Relaxed point defects in AgAl3As2Se2 (P-4m2)

Each is one defect in a periodic cell, named by the atoms that it adds and removes. Nearby atoms may have rearranged, and its site needn't be the most stable one. Unless it was free, the lattice is the bulk crystal's, which may come from another functional.

Ag in place of one Se atom (Ag9Al24As16Se15, charge -3), relaxed in r2SCAN:
64
Lattice="7.9779 7.9779 0 -7.9779 7.9779 0 0 0 11.9621" pbc="T T T"
Ag 3.883 3.996 0.019
Ag -4.09 7.932 0.017
Ag 4.012 7.984 0.045
Ag 4.032 11.921 0.053
Ag 0.012 1.934 0.827
Se -1.893 4.048 1.697
Se 1.928 4.073 1.734
Se -6.042 7.857 1.737
Se 6.064 7.873 1.701
Se 1.97 7.964 1.746
Se 1.973 11.947 1.739
Se -2.003 7.965 1.751
Se -2.01 11.946 1.758
Al -1.894 1.973 2.976
Al 1.954 1.978 3.017
Al -2.019 5.97 3.141
Al 5.957 5.96 3.15
Al -1.979 9.953 3.12
Al 2.006 9.958 3.109
Al 2.018 5.984 3.162
Al 2.019 13.919 3.163
As 0.015 1.974 4.543
As -4.012 9.955 4.493
As 0.014 9.954 4.547
As 4.049 9.955 4.455
As 3.99 5.948 4.6
As -3.984 5.978 4.597
As -0.001 5.954 4.58
As 0 13.955 4.58
Al 4.009 7.989 5.942
Al 4.01 11.919 5.944
Al 0.012 0.013 6.015
Al 0.012 3.938 6.012
Al -4.019 7.989 5.981
Al -0.007 7.955 5.969
Al -4.021 11.917 5.984
Al -0.005 11.953 5.969
As -2.022 3.903 7.397
As -1.994 7.977 7.398
As 1.996 7.972 7.375
As 5.953 8.028 7.394
As -1.993 11.932 7.395
As 1.997 11.936 7.377
As 2.011 3.881 7.451
As -5.964 8.052 7.451
Al -2.003 5.93 8.748
Al 2.035 5.936 8.747
Al -5.942 5.995 8.747
Al 5.974 6.001 8.747
Al -1.94 9.955 8.846
Al 1.966 9.954 8.82
Al -1.953 1.978 9.071
Al 1.943 1.981 9.166
Se 0.015 5.84 10.162
Se -3.97 5.942 10.173
Se 4.008 5.985 10.173
Se 3.857 9.955 10.234
Se 0.014 14.068 10.162
Ag -0.022 0.692 10.336
Se -3.812 9.955 10.282
Se 0.025 9.957 10.251
Ag -0.027 3.264 10.399
Ag -0.065 7.859 11.916
Ag -0.076 12.052 11.922

Ag in place of one Se atom (Ag9Al24As16Se15, charge -2, atomic moments summing to 0.4 μB), loosely relaxed in r2SCAN:
64
Lattice="7.9779 7.9779 0 -7.9779 7.9779 0 0 0 11.9621" pbc="T T T"
Ag -3.958 3.96 0.047
Ag 3.883 3.997 0.019
Ag -4.091 7.933 0.014
Ag 4.002 7.968 0.041
Ag -0.042 1.946 0.785
Se -1.896 3.978 1.695
Se 1.908 3.972 1.731
Se -2.009 7.947 1.742
Se 1.969 7.943 1.743
Se 6.065 7.945 1.697
Se -6.061 7.956 1.734
Se -2.012 11.96 1.746
Se 1.972 11.965 1.736
Al -1.964 1.973 3.069
Al -1.993 5.939 3.122
Al 1.99 5.944 3.14
Al 5.984 5.989 3.127
Al -5.963 9.955 3.123
Al -1.978 9.952 3.105
Al 2.005 9.957 3.104
Al 1.992 13.959 3.14
As -3.981 5.97 4.546
As 3.993 5.957 4.548
As -3.962 9.953 4.537
As 0.013 9.954 4.531
As 4.008 9.955 4.504
As 0.009 1.975 4.557
As -0.003 5.938 4.574
As -0.001 13.971 4.573
Al 0.008 0.013 6.032
Al 0.009 3.939 6.031
Al -3.994 7.961 5.976
Al 0 7.95 5.957
Al 4.005 7.969 5.955
Al -3.996 11.943 5.977
Al 4.004 11.939 5.958
Al 0.002 11.958 5.956
As -2.022 3.905 7.425
As 2.03 3.897 7.437
As -5.946 8.035 7.436
As -1.981 7.963 7.396
As 1.992 7.963 7.378
As 5.955 8.025 7.425
As -1.981 11.945 7.392
As 1.992 11.945 7.38
Al -1.994 5.935 8.772
Al 2.031 5.938 8.763
Al -5.947 5.993 8.762
Al 5.986 5.994 8.77
Al -1.942 9.955 8.825
Al 1.952 9.954 8.808
Al -5.978 9.958 9.123
Al 5.973 9.956 9.111
Se 0.022 5.847 10.183
Se -3.971 5.949 10.184
Se 4.008 5.978 10.183
Se 0.015 9.956 10.237
Se 0.023 14.064 10.183
Ag -0.002 0.691 10.275
Ag -0.004 3.267 10.324
Se -3.8 9.955 10.277
Se 3.82 9.956 10.254
Ag -0.065 7.885 11.917
Ag -0.072 12.025 11.92

Ag in place of one As atom (Ag9Al24As15Se16, charge +2), relaxed in r2SCAN:
64
Lattice="7.9779 7.9779 0 -7.9779 7.9779 0 0 0 11.9621" pbc="T T T"
Ag 3.945 3.962 0.004
Ag -4.04 8.003 0.004
Ag -0.073 8.001 0.005
Ag -0.073 11.946 0.005
Se -1.986 3.999 1.721
Se 1.937 3.995 1.743
Se -6.043 7.974 1.746
Se -2.029 7.974 1.746
Se 1.975 7.973 1.741
Se 5.992 7.969 1.719
Se -2.026 11.972 1.748
Se 1.975 11.974 1.74
Al -5.728 9.975 2.966
Al 5.769 9.972 2.976
Al -5.957 5.968 3.137
Al -2.001 5.996 3.133
Al 2.02 5.999 3.137
Al 5.975 5.975 3.134
Al -1.977 9.972 3.115
Al 1.989 9.974 3.109
Ag 0.007 1.99 4.495
As 0.009 5.976 4.531
As 0.007 9.974 4.54
As 0.008 13.968 4.531
As -3.978 5.981 4.55
As 3.998 5.987 4.552
As -3.959 9.97 4.589
As 3.973 9.974 4.576
Al -3.991 4.003 5.984
Al 4.01 4.009 5.984
Al -3.965 7.956 5.986
Al 0.009 7.986 5.996
Al 3.99 7.967 5.984
Al 0.012 11.959 5.998
Al 0.007 4.119 6.101
Al 0.005 15.819 6.107
As -2.011 3.975 7.428
As 2.028 3.982 7.422
As -5.95 7.986 7.422
As -1.983 7.979 7.412
As 2.006 7.984 7.408
As 5.966 7.991 7.433
As -1.984 11.966 7.409
As 2.006 11.958 7.412
Al -1.971 5.998 8.837
Al 2.013 6.008 8.839
Al -1.966 9.973 8.834
Al 2.017 9.971 8.844
Al -1.971 13.945 8.84
Al 2.014 13.937 8.839
Al -1.984 1.996 8.869
Al -5.958 9.973 8.854
Se 0.027 1.996 10.214
Se -3.966 6 10.213
Se 0.023 6.011 10.209
Se 4.011 5.967 10.213
Se -3.964 9.972 10.216
Se 0.022 9.973 10.214
Se 4.006 9.974 10.244
Se 0.025 13.935 10.209
Ag -0.06 4.012 11.904
Ag 7.92 7.957 11.902
Ag 3.923 7.935 11.957
Ag 3.925 12.013 11.958

Ag in place of one As atom (Ag9Al24As15Se16, charge -2), relaxed in r2SCAN:
64
Lattice="7.9779 7.9779 0 -7.9779 7.9779 0 0 0 11.9621" pbc="T T T"
Ag -0.102 4.013 0.087
Ag -4.055 4.128 0.093
Ag -4.009 7.84 0.078
Ag 7.924 7.963 0.1
Se 2.138 4.228 1.522
Se 5.754 7.699 1.53
Se -5.97 8.043 1.742
Se -2.049 3.888 1.791
Se -1.962 7.894 1.801
Se 1.882 8.064 1.821
Se -1.963 11.857 1.81
Se 1.911 12.031 1.788
Al 1.905 2.296 3.015
Al 6.093 9.586 3.026
Al 2.003 6.015 3.127
Al -6.001 6.075 3.143
Al -1.988 13.895 3.128
Al -1.951 5.876 3.166
Al -1.97 9.883 3.202
Al 1.994 10.049 3.195
Ag -0.004 2.048 4.435
As -3.981 5.979 4.547
As 4.041 9.941 4.489
As -4.017 9.988 4.492
As 0.043 5.892 4.611
As 3.996 5.975 4.569
As 0.014 9.98 4.607
As -0.018 14.066 4.592
Al -3.892 3.949 5.938
Al -4.047 8.009 5.942
Al -0.218 0.227 6.004
Al -0.002 7.941 5.977
Al 3.976 7.996 5.976
Al -3.956 11.938 5.977
Al 0.031 12.021 5.973
Al 0.229 3.802 6.067
As -1.899 3.981 7.395
As -6.063 8.007 7.369
As -2.024 7.979 7.372
As 1.986 7.975 7.425
As -1.958 11.974 7.419
As 2.056 11.976 7.36
As 2.134 4.008 7.547
As 5.885 7.968 7.517
Al -5.96 6.004 8.767
Al -1.981 5.974 8.782
Al -1.962 9.955 8.801
Al 2.022 10.002 8.796
Al -1.979 2.024 8.858
Al 2.053 6.009 8.883
Al -5.939 9.94 8.869
Al -1.991 13.952 8.862
Se -3.972 5.987 10.163
Se 0.008 5.969 10.194
Se -3.912 9.864 10.236
Se 0.033 9.978 10.191
Se 3.977 10.09 10.229
Se 0.044 13.977 10.188
Se 0.027 1.99 10.257
Se 4.028 6.014 10.277
Ag -0.066 7.96 11.921
Ag 3.608 8.089 11.864
Ag -3.795 11.902 11.86
Ag -0.105 11.998 11.927

Ag in place of one As atom (Ag9Al24As15Se16, charge -4), loosely relaxed in r2SCAN:
64
Lattice="7.9779 7.9779 0 -7.9779 7.9779 0 0 0 11.9621" pbc="T T T"
Ag 3.466 4.059 0.02
Ag -4.516 7.908 0.021
Ag -0.172 8.01 0.082
Ag -0.177 11.931 0.081
Se -1.963 4.089 1.598
Se 6.016 7.878 1.596
Se -2.175 8.013 1.737
Se 1.946 8.024 1.717
Se -2.176 11.932 1.74
Se 1.945 11.922 1.714
Se 1.877 3.943 2.013
Se -6.101 8.024 2.017
Al -1.453 1.994 2.881
Al -1.969 6.003 3.089
Al 2.009 6.021 3.106
Al -1.968 13.945 3.089
Al 2.009 13.921 3.106
Al -2.185 9.971 3.226
Al 1.958 9.974 3.168
Al 0.993 1.996 3.973
As 4.071 9.972 4.405
As -3.949 5.963 4.549
As 4.029 6.004 4.549
As 0.021 6.076 4.542
As -0.072 9.973 4.527
As 0.021 13.868 4.542
As -4.223 9.973 4.558
Ag -1.32 1.995 5.378
Al 0.273 3.915 5.734
Al -7.705 8.052 5.732
Al -3.874 3.931 5.926
Al 4.106 8.035 5.926
Al -3.947 8.014 5.968
Al 0.023 8.017 5.979
Al -3.949 11.931 5.969
Al 0.026 11.927 5.98
As -1.856 4.028 7.37
As 6.124 7.94 7.37
As -1.957 7.989 7.433
As 2.069 7.996 7.365
As -1.957 11.956 7.431
As 2.07 11.95 7.369
As 2.059 4.035 7.453
As -5.919 7.932 7.451
Al -1.881 1.995 8.744
Al -5.914 5.947 8.829
Al -1.964 5.981 8.833
Al 2.064 6.022 8.828
Al -5.923 9.972 8.814
Al 2.063 9.972 8.792
Al -1.964 13.964 8.833
Al -1.964 9.973 8.85
Se 0.071 1.994 10.226
Se -3.948 5.986 10.248
Se 4.029 5.981 10.247
Se 0.058 6.07 10.195
Se 0.071 9.971 10.203
Se 4.075 9.972 10.15
Se 0.057 13.874 10.196
Se -3.951 9.972 10.261
Ag 0.26 4.099 11.945
Ag -7.712 7.867 11.945
Ag 3.916 8.021 11.96
Ag 3.918 11.924 11.959

Ag in place of one As atom (Ag9Al24As15Se16, charge +1, atomic moments summing to 0.4 μB), relaxed in r2SCAN:
64
Lattice="7.9779 7.9779 0 -7.9779 7.9779 0 0 0 11.9621" pbc="T T T"
Ag 3.928 7.936 0.033
Ag 3.932 12.011 0.034
Se 2.036 4.057 1.616
Se -5.945 7.911 1.621
Se -1.982 3.983 1.756
Se -1.977 7.969 1.775
Se 1.971 7.977 1.77
Se 5.997 7.986 1.752
Se -1.976 11.977 1.781
Se 1.969 11.97 1.766
Al -5.85 9.975 2.85
Al -5.964 6.001 3.119
Al 2.014 5.964 3.118
Al -1.969 9.971 3.142
Al 2.013 9.975 3.137
Al 5.938 9.972 3.089
Al -1.987 5.982 3.153
Al 5.99 5.99 3.153
Ag 0.168 1.993 4.505
As -4.014 9.973 4.507
As 0.014 5.906 4.557
As -3.987 5.979 4.55
As 3.99 5.99 4.55
As 0.022 9.972 4.562
As 4.016 9.972 4.574
As 0.013 14.038 4.557
Al 3.974 3.982 5.946
Al -4.003 7.986 5.946
Al 0.001 7.955 5.986
Al 3.978 7.97 5.992
Al 0.004 11.99 5.986
Al 3.975 11.976 5.99
Al -0.069 3.995 6.127
Al 7.907 7.971 6.128
As 2.002 3.966 7.417
As -5.976 8.002 7.415
As -2.012 7.981 7.381
As 1.988 7.98 7.412
As -2.011 11.965 7.379
As 1.989 11.966 7.415
As -2.061 3.988 7.48
As 5.918 7.979 7.485
Al -2.008 6.016 8.839
Al 1.99 5.991 8.828
Al -1.969 9.973 8.797
Al 2.001 9.972 8.84
Al -2.01 13.928 8.84
Al 1.99 13.955 8.828
Al -5.965 9.972 8.863
Al 5.957 9.974 8.899
Se 0.01 1.995 10.228
Se -3.994 5.986 10.215
Se -0.002 6.008 10.199
Se 3.983 5.981 10.217
Se -3.944 9.971 10.197
Se 0.005 9.972 10.202
Se -0.003 13.934 10.198
Se 3.967 9.974 10.273
Ag -0.066 4.018 11.933
Ag 7.917 7.945 11.929
Ag -3.915 7.995 11.927
Ag -3.904 11.948 11.926
Ag -0.047 7.996 11.96
Ag -0.054 11.949 11.96

Ag in place of one As atom (Ag9Al24As15Se16, charge -1, atomic moments summing to 0.4 μB), relaxed in r2SCAN:
64
Lattice="7.9779 7.9779 0 -7.9779 7.9779 0 0 0 11.9621" pbc="T T T"
Ag -0.061 4.043 0.014
Ag -3.865 7.912 0.026
Ag 7.913 7.93 0.013
Ag 3.8 12.033 0.056
Se 2.107 4.117 1.548
Se -5.927 7.934 1.615
Se 5.841 7.856 1.592
Se -2.073 4.002 1.669
Se -1.939 7.944 1.834
Se 1.887 7.992 1.831
Se -1.953 11.95 1.843
Se 1.884 11.991 1.817
Al -1.885 1.891 2.938
Al 1.919 2.074 2.871
Al 1.995 5.941 3.132
Al -5.999 6.052 3.14
Al -1.962 5.909 3.161
Al 6 6.016 3.151
Al -1.978 9.947 3.21
Al 2.006 9.993 3.195
Ag 0.053 2.019 4.437
As -3.986 5.982 4.545
As -4.061 9.974 4.471
As 4.08 9.967 4.481
As 0.024 5.783 4.613
As 3.992 5.981 4.558
As 0.018 9.973 4.612
As -0.001 14.165 4.61
Al -3.943 3.961 5.943
Al -4.024 8.007 5.937
Al -4.001 11.935 5.947
Al 0.012 7.898 5.97
Al 4.007 8.004 5.952
Al 0.014 12.05 5.969
Al -0.07 0.268 6.164
Al 0.056 3.74 6.191
As -2.009 7.972 7.364
As 2.011 7.976 7.392
As -1.995 11.972 7.381
As 2.025 11.972 7.371
As -2.01 3.977 7.472
As 2.079 3.985 7.515
As -5.968 7.999 7.456
As 5.911 7.987 7.508
Al -5.952 5.973 8.81
Al -1.999 5.999 8.814
Al 2.041 6.009 8.849
Al -1.955 9.965 8.779
Al 2.001 9.983 8.792
Al -2.004 13.942 8.837
Al -5.915 9.962 8.908
Al 5.952 9.982 8.912
Se -3.973 5.973 10.206
Se 0.011 6.013 10.178
Se 4.015 5.998 10.247
Se -3.882 9.924 10.243
Se 0.02 9.977 10.182
Se 0.022 13.935 10.176
Se 0.021 1.995 10.252
Se 3.932 10.016 10.259
Ag -0.07 7.987 11.937
Ag 3.704 8.005 11.941
Ag -3.791 11.938 11.908
Ag -0.112 11.969 11.942

Ag in place of one As atom (Ag9Al24As15Se16, charge -3, atomic moments summing to 0.4 μB), loosely relaxed in r2SCAN:
64
Lattice="7.9779 7.9779 0 -7.9779 7.9779 0 0 0 11.9621" pbc="T T T"
Ag 3.595 3.958 0.074
Ag -4.388 8.009 0.073
Ag -0.122 8.043 0.105
Ag -0.129 11.905 0.103
Se -2.037 4.145 1.52
Se 5.941 7.824 1.516
Se -2.141 8.022 1.752
Se 1.971 8.033 1.787
Se -2.143 11.924 1.755
Se 1.97 11.91 1.783
Se 1.877 3.969 1.99
Se -6.1 7.992 1.991
Al -1.378 1.995 2.562
Al -1.959 6.002 3.096
Al -1.96 13.947 3.095
Al 2.021 6.033 3.162
Al -2.162 9.971 3.229
Al 2.021 13.905 3.163
Al 2.109 9.973 3.263
Al 1.202 1.989 3.649
As -0.034 9.973 4.529
As 4.285 9.972 4.483
As -3.932 5.962 4.567
As 4.045 6.004 4.567
As 0.018 6.1 4.558
As -4.242 9.972 4.561
As 0.017 13.843 4.558
Ag -0.918 1.995 4.94
Al 0.083 4.021 5.864
Al -7.888 7.947 5.858
Al -3.867 3.936 5.964
Al -3.977 8.002 5.981
Al 0.017 8.038 5.994
Al 4.112 8.031 5.964
Al -3.979 11.943 5.982
Al 0.019 11.906 5.996
As 2.009 4.036 7.427
As -5.967 7.932 7.425
As 6.075 7.924 7.448
As -1.977 7.989 7.433
As 2.059 7.996 7.378
As 2.06 11.949 7.382
As -1.978 11.957 7.431
As -1.907 4.046 7.452
Al -1.901 1.995 8.782
Al -5.951 5.954 8.826
Al 2.027 6.015 8.826
Al -5.954 9.972 8.787
Al -1.975 9.973 8.846
Al 2.054 9.972 8.807
Al -1.992 6 8.877
Al -1.99 13.947 8.873
Se 0.069 1.996 10.236
Se 0.043 6.082 10.226
Se -3.98 9.972 10.227
Se 0.052 9.973 10.204
Se 4.055 9.971 10.18
Se 0.043 13.866 10.225
Se 3.983 5.91 10.257
Se -3.997 6.056 10.259
Ag 0.169 4.069 11.949
Ag -7.804 7.902 11.949
Ag 3.803 7.965 11.897
Ag 3.809 11.976 11.898

Ag in place of one Al atom (Ag9Al23As16Se16, charge -2), relaxed in r2SCAN:
64
Lattice="7.9779 7.9779 0 -7.9779 7.9779 0 0 0 11.9621" pbc="T T T"
Se -2.046 4.028 1.726
Se 1.974 4.024 1.73
Se 1.97 7.979 1.746
Se -2.049 11.928 1.724
Se 1.975 11.933 1.727
Se -6.017 7.978 1.757
Se -2.028 7.978 1.75
Se 5.95 7.978 1.753
Al -1.947 2.028 3.127
Al 1.966 2.025 3.135
Al -1.991 5.99 3.143
Al 2.013 5.989 3.139
Al -1.992 9.966 3.142
Al 2.013 9.968 3.139
Al -1.949 13.928 3.126
Al 1.967 13.931 3.135
As 0.008 2.064 4.497
As -3.99 5.991 4.549
As 4.013 5.988 4.545
As -3.99 9.966 4.549
As 4.013 9.97 4.545
As 0.007 13.891 4.494
As 0.012 6.004 4.551
As 0.012 9.951 4.55
Al 0.018 3.978 5.938
Al 0.018 11.977 5.936
Al -3.973 3.991 5.974
Al -3.995 7.978 6.017
Al 0.012 7.978 5.983
Al 4.023 7.979 6.007
Ag 7.976 7.975 5.987
Al -3.972 11.967 5.975
As -1.972 3.981 7.403
As 2.008 3.98 7.405
As -1.964 7.978 7.405
As 1.996 7.978 7.396
As -1.97 11.976 7.402
As 2.008 11.978 7.405
As -5.905 7.978 7.46
As 5.923 7.979 7.463
Al -5.918 6.018 8.822
Al -1.956 5.978 8.811
Al 2.025 5.98 8.808
Al 5.988 6.017 8.818
Al -5.919 9.94 8.821
Al 5.987 9.941 8.818
Al -1.956 9.979 8.81
Al 2.025 9.977 8.807
Se 0.034 2.001 10.199
Se -3.919 5.97 10.229
Se 0.036 5.985 10.203
Se 3.991 5.964 10.224
Se -3.92 9.986 10.228
Se 0.036 9.973 10.202
Se 3.99 9.991 10.223
Se 0.034 13.956 10.198
Ag -0.076 3.975 11.958
Ag 3.903 3.99 11.954
Ag -4.087 7.979 11.959
Ag -0.075 7.979 11.958
Ag 3.934 7.977 11.951
Ag 7.897 7.978 11.951
Ag -0.078 11.983 11.958
Ag 3.907 11.964 11.954

Al in place of one Se atom (Ag8Al25As16Se15, charge +1), relaxed in r2SCAN:
64
Lattice="7.9779 7.9779 0 -7.9779 7.9779 0 0 0 11.9621" pbc="T T T"
Ag -0.064 4.04 0.04
Ag 4.008 4.014 0.01
Ag 3.852 7.927 0.026
Ag 7.922 7.93 0.045
Ag -3.969 7.956 0.009
Ag 3.854 12.02 0.022
Se -2.062 3.973 1.733
Se 1.997 3.975 1.703
Se -5.976 8 1.707
Se -1.965 7.96 1.747
Se 5.918 8.002 1.731
Se -1.965 11.992 1.748
Se 1.905 11.986 1.75
Se 1.903 7.968 1.753
Al -1.996 1.998 3.143
Al -1.982 5.973 3.132
Al 1.987 5.985 3.131
Al 5.996 6.003 3.132
Al -5.968 9.978 3.128
Al -1.959 9.975 3.108
Al 1.984 9.979 3.117
Al 1.987 13.966 3.132
As 0.013 1.998 4.536
As -3.979 5.986 4.541
As 3.999 5.989 4.54
As -3.958 9.978 4.519
As 3.978 9.976 4.54
As 0.004 5.934 4.563
As 0.011 9.976 4.553
As 0.004 14.019 4.563
Al 0.01 7.957 5.946
Al 0.014 11.996 5.946
Al 0.02 0.049 6.017
Al 0.021 3.948 6.017
Al -3.954 7.988 5.955
Al 3.984 7.99 5.976
Al -3.957 11.966 5.957
Al 3.982 11.962 5.975
As -2 3.942 7.438
As 2.05 3.948 7.409
As -5.927 8.027 7.406
As -1.959 7.971 7.396
As 1.982 7.972 7.401
As 5.979 8.033 7.439
As -1.958 11.982 7.393
As 1.984 11.981 7.404
Al -5.909 6.023 8.78
Al -2 5.964 8.788
Al 2.07 5.953 8.779
Al 5.977 6.01 8.787
Al -1.906 9.977 8.797
Al 1.932 9.976 8.808
Al -5.739 9.975 8.925
Al 5.746 9.977 8.979
Se 0.039 5.83 10.171
Se -3.956 5.987 10.203
Se 4.023 5.985 10.204
Se 0.012 9.977 10.248
Se 0.037 14.125 10.17
Al 0.052 1.996 10.278
Se -3.765 9.975 10.271
Se 3.784 9.974 10.304
Ag -0.081 7.862 11.853
Ag -0.084 12.093 11.854

Al in place of one Se atom (Ag8Al25As16Se15, charge +3), relaxed in r2SCAN:
64
Lattice="7.9779 7.9779 0 -7.9779 7.9779 0 0 0 11.9621" pbc="T T T"
Ag -3.933 7.923 0.045
Ag 3.784 7.932 0.058
Ag -0.086 11.968 0.065
Ag -0.029 15.799 0.159
Ag -0.078 4.484 0.409
Se -5.947 7.995 1.717
Se 5.897 8.007 1.708
Se -2.164 4.008 1.774
Se 2.059 4.015 1.76
Se -1.949 7.985 1.754
Se 1.878 7.984 1.771
Se -2.036 11.996 1.771
Se 1.953 11.985 1.767
Al -1.997 2.008 3.115
Al -5.963 6.001 3.123
Al -1.991 6.006 3.147
Al 5.99 6.019 3.12
Al -5.96 9.988 3.113
Al -1.958 9.979 3.127
Al 1.987 9.977 3.136
Al 2.011 6.008 3.152
As 0.013 2.008 4.507
As -3.973 9.98 4.535
As 3.997 9.974 4.545
As 0.013 13.969 4.529
As -3.99 6.012 4.57
As 0.01 5.969 4.558
As 4.018 6.009 4.568
As 0.011 9.976 4.567
Al 0.015 0.016 5.887
Al -3.987 3.992 5.949
Al 0.022 3.97 5.95
Al -3.959 11.97 5.946
Al -3.892 8.008 5.957
Al 0.011 7.968 5.968
Al 3.921 8.002 5.964
Al 0.016 11.977 5.955
As -1.972 4.002 7.38
As 2.014 4.002 7.387
As 6.026 7.946 7.41
As -5.991 7.957 7.413
As -1.955 7.97 7.446
As 1.98 7.968 7.445
As -1.974 11.929 7.388
As 2.006 11.936 7.392
Al -5.629 10.011 8.697
Al 5.694 10.011 8.696
Al -5.83 5.914 8.783
Al 5.886 5.906 8.784
Al -1.968 5.966 8.835
Al 2.03 5.969 8.841
Al -1.915 9.968 8.845
Al 1.974 9.968 8.843
Al 0.018 0.557 9.394
Se 0.029 14.068 10.134
Se 0.03 5.807 10.192
Se -3.939 5.976 10.229
Se 4.002 5.99 10.236
Se -3.882 9.942 10.264
Se 3.946 9.928 10.261
Se 0.032 10.03 10.276
Ag -0.088 7.857 11.833
Ag 3.981 3.998 11.942
Ag 3.819 11.955 11.925

Al in place of one Se atom (Ag8Al25As16Se15, charge -1), loosely relaxed in r2SCAN:
64
Lattice="7.9779 7.9779 0 -7.9779 7.9779 0 0 0 11.9621" pbc="T T T"
Ag -4.014 11.936 0.007
Ag 3.922 11.912 -0.001
Ag -0.06 0.835 0.658
Se -2.026 3.984 1.747
Se 1.989 3.971 1.733
Se 1.905 7.949 1.728
Se -1.952 7.952 1.728
Se -1.945 11.957 1.71
Se 1.916 11.957 1.699
Se -5.851 7.939 1.784
Se 5.785 7.922 1.796
Al 1.993 5.948 3.107
Al -1.976 5.959 3.121
Al -5.922 9.964 3.134
Al -1.951 9.958 3.097
Al 1.977 9.962 3.088
Al 5.952 9.955 3.122
Al -2.008 13.916 3.144
Al 2.025 13.914 3.129
As 0.013 1.971 4.5
As -3.957 5.939 4.532
As 0.013 5.942 4.549
As 3.965 5.924 4.531
As -3.92 9.964 4.55
As 3.945 9.968 4.537
As 0.014 13.951 4.519
As 0.014 9.951 4.554
Al -3.918 7.935 5.937
Al 3.931 7.932 5.916
Al -7.964 7.969 5.95
Al 0.013 3.937 5.978
Al 0.008 7.936 5.969
Al -3.972 11.947 5.999
Al 0.012 11.967 5.955
Al 3.98 11.952 5.986
As 5.922 7.949 7.273
As -5.907 7.965 7.299
As -2.004 3.925 7.381
As 2.018 3.914 7.402
As -1.95 7.931 7.434
As 1.97 7.93 7.424
As -1.951 11.968 7.417
As 1.972 11.971 7.417
Al -1.972 5.89 8.819
Al 2.008 5.894 8.819
Al -5.965 6.042 8.779
Al 6.003 6.043 8.772
Al 5.966 9.871 8.811
Al -1.91 9.961 8.822
Al 1.972 9.959 8.816
Al -5.894 9.883 8.857
Al 0.024 1.584 10.235
Se -3.978 5.948 10.188
Se 4.021 5.953 10.184
Se -3.842 9.967 10.194
Se 3.923 9.962 10.165
Se 0.018 14.441 10.177
Se 0.018 5.684 10.261
Se 0.035 10.038 10.267
Ag -0.082 12.293 11.749
Ag -0.08 7.848 11.772
Ag -0.082 3.468 11.933
Ag -3.949 7.97 11.902
Ag 3.8 7.98 11.881

Al in place of one Se atom (Ag8Al25As16Se15, charge -3), loosely relaxed in r2SCAN:
64
Lattice="7.9779 7.9779 0 -7.9779 7.9779 0 0 0 11.9621" pbc="T T T"
Ag -4.041 11.907 0.028
Ag 3.888 11.911 0.011
Ag -0.032 1.178 0.986
Se -2.037 4.129 1.691
Se 1.964 4.079 1.734
Se 5.795 7.755 1.685
Se -1.949 7.991 1.739
Se -1.953 11.917 1.713
Se 1.888 11.928 1.718
Se -5.852 7.82 1.77
Se 1.884 7.975 1.759
Al -1.727 1.964 2.888
Al 1.786 1.962 2.976
Al -1.995 6.004 3.122
Al 2.018 5.989 3.142
Al -1.98 9.962 3.126
Al 2.013 9.965 3.119
Al -2.024 13.884 3.121
Al 2.038 13.872 3.152
As -4.056 9.957 4.449
As 4.108 9.961 4.397
As 0.003 13.948 4.534
As -3.951 5.93 4.568
As 0.006 5.944 4.575
As 3.983 5.931 4.569
As 0.017 9.948 4.563
As 0.005 1.985 4.652
Al -3.954 7.97 5.902
Al 3.987 7.981 5.871
Al 4.037 11.892 5.938
Al 0.013 7.946 5.977
Al -7.965 7.967 6.004
Al -3.998 11.901 5.961
Al 0.015 11.954 5.957
Al 0.014 3.946 6.055
As 5.92 7.95 7.31
As -5.902 7.952 7.321
As -2.011 3.902 7.433
As 2.035 3.909 7.431
As -1.972 7.948 7.408
As 2.009 7.948 7.388
As -1.974 11.938 7.385
As 2.008 11.946 7.378
Al -5.939 6.004 8.748
Al 5.983 6.004 8.747
Al -2.005 5.909 8.792
Al 2.072 5.917 8.78
Al -1.928 9.957 8.815
Al 1.983 9.956 8.8
Al 6.056 9.844 8.883
Al -6.005 9.864 8.9
Se 0.021 14.358 10.132
Se 0.031 5.757 10.193
Se -3.982 5.95 10.197
Se 4.028 5.949 10.2
Se -3.867 9.965 10.186
Se 0.033 10.018 10.246
Se 3.92 9.953 10.173
Al 0.016 1.416 10.429
Ag -0.08 3.625 11.836
Ag -0.081 7.842 11.797
Ag -0.094 12.262 11.76
Ag -3.952 7.987 11.918
Ag 3.767 7.973 11.905

Al in place of one Se atom (Ag8Al25As16Se15, charge +2, atomic moments summing to 0.4 μB), relaxed in r2SCAN:
64
Lattice="7.9779 7.9779 0 -7.9779 7.9779 0 0 0 11.9621" pbc="T T T"
Ag -0.064 4.443 0.32
Ag -0.048 15.496 0.436
Se -2.134 3.984 1.738
Se 2.052 3.993 1.728
Se -5.864 7.967 1.726
Se 5.798 7.982 1.733
Se -1.977 11.995 1.739
Se 1.922 11.984 1.741
Se -1.942 7.96 1.751
Se 1.878 7.962 1.77
Al -5.945 5.968 3.143
Al -1.984 5.971 3.136
Al 2 5.975 3.145
Al 5.96 5.986 3.143
Al -5.958 9.982 3.114
Al -1.948 9.974 3.101
Al 1.977 9.975 3.113
Al 5.973 9.981 3.12
As 0.011 1.991 4.497
As -3.952 9.981 4.508
As 3.974 9.976 4.526
As 0.009 13.98 4.517
As 0.007 5.937 4.561
As -3.962 5.981 4.571
As 3.984 5.971 4.576
As 0.011 9.969 4.554
Al -7.96 7.99 5.921
Al -3.903 8.004 5.935
Al 3.935 7.994 5.946
Al 0.013 11.982 5.937
Al 0.019 3.941 5.978
Al 0.012 7.955 5.953
Al -3.975 11.939 5.976
Al 4.001 11.947 5.974
As -5.937 7.978 7.335
As 5.979 7.971 7.343
As -1.975 3.942 7.419
As 2.009 3.938 7.424
As -1.951 7.971 7.418
As 1.976 7.968 7.419
As -1.961 11.945 7.387
As 1.989 11.95 7.389
Al -5.83 5.985 8.719
Al 5.896 5.978 8.728
Al -1.969 5.955 8.796
Al 2.038 5.953 8.798
Al -5.727 9.929 8.811
Al 5.765 9.932 8.809
Al -1.907 9.971 8.827
Al 1.951 9.972 8.826
Al 0.021 0.902 9.929
Se 0.039 14.252 10.079
Se 0.034 5.849 10.165
Se -3.943 5.973 10.189
Se 4.012 5.976 10.199
Se -3.84 9.962 10.253
Se 3.887 9.953 10.254
Se 0.024 10.075 10.28
Ag -0.079 7.885 11.822
Ag -3.885 7.938 11.942
Ag 3.725 7.934 11.942
Ag 3.811 11.98 11.928
Ag -0.071 12.202 11.893
Ag -3.96 11.979 11.951
